Relaxed point defects in HfZrN2 (R-3m)

Each is one defect in a periodic cell, named by the atoms that it adds and removes. Nearby atoms may have rearranged, and its site needn't be the most stable one. Unless it was free, the lattice is the bulk crystal's, which may come from another functional.

One interstitial N atom (Hf16N33Zr16), relaxed in r2SCAN with the lattice free:
65
Lattice="-6.4733 -3.7374 -5.3069 0 -7.4747 5.3069 -6.4733 3.7374 5.3069" pbc="T T T"
Zr -8.073 -4.681 -2.65
Zr -3.233 -1.866 -2.649
N -6.451 -9.333 -1.283
N -8.084 -6.52 -1.278
N -4.849 -6.542 -1.268
N -6.486 -3.752 -1.278
N -3.233 -3.76 -1.283
N -11.304 -0.942 -1.278
N -8.109 -0.942 -1.278
N -4.838 -0.927 -1.253
N -1.628 -0.927 -1.253
N -9.706 -3.738 -0.985
Hf -8.077 -8.4 -0.022
Hf -9.706 -5.614 0.014
Hf -6.466 -5.609 -0.004
Hf -11.331 -2.8 0.014
Hf -8.081 -2.8 0.014
Hf -4.854 -2.818 -0.022
N -7.824 -10.126 1.18
N -6.453 -7.465 1.25
N -4.852 -4.693 1.25
N -3.233 -2.174 1.18
N -8.081 -4.677 1.279
N -9.706 -1.861 1.279
N -6.454 -1.86 1.277
N -3.233 -0.001 1.986
Zr -9.706 -9.326 2.657
Zr -6.44 -9.327 2.656
Zr -11.325 -6.54 2.654
Zr -8.087 -6.54 2.654
Zr -4.848 -6.543 2.658
Zr -1.618 -6.543 2.658
Zr -3.233 -3.772 2.656
Zr -12.942 -3.739 2.654
Zr -9.706 -3.738 2.668
Zr -6.47 -3.739 2.654
Zr -11.323 -0.935 2.654
Zr -8.089 -0.935 2.654
Zr -4.867 -0.944 2.657
N -9.706 -5.604 4.039
N -6.488 -5.596 4.024
N -8.09 -2.805 4.039
N -4.856 -2.782 4.029
N -6.453 -0.015 4.029
N -3.233 -5.622 4.054
Hf -12.929 -7.471 5.285
Hf -9.706 -7.471 5.303
Hf -6.483 -7.471 5.285
Hf -3.233 -7.475 5.291
Hf -11.311 -4.665 5.288
Hf -8.102 -4.665 5.288
Hf -4.862 -4.663 5.285
Hf -9.706 -1.885 5.288
Hf -6.474 -1.872 5.303
Hf -8.085 0.919 5.285
N -5.115 -6.389 6.487
N -11.307 -6.532 6.557
N -8.106 -6.532 6.557
N -3.233 -3.757 6.583
N -9.706 -3.738 6.568
N -6.487 -3.727 6.557
N -8.087 -0.955 6.557
N -4.859 -0.939 6.586
N -6.486 1.877 6.583
Zr -6.499 -5.59 7.963
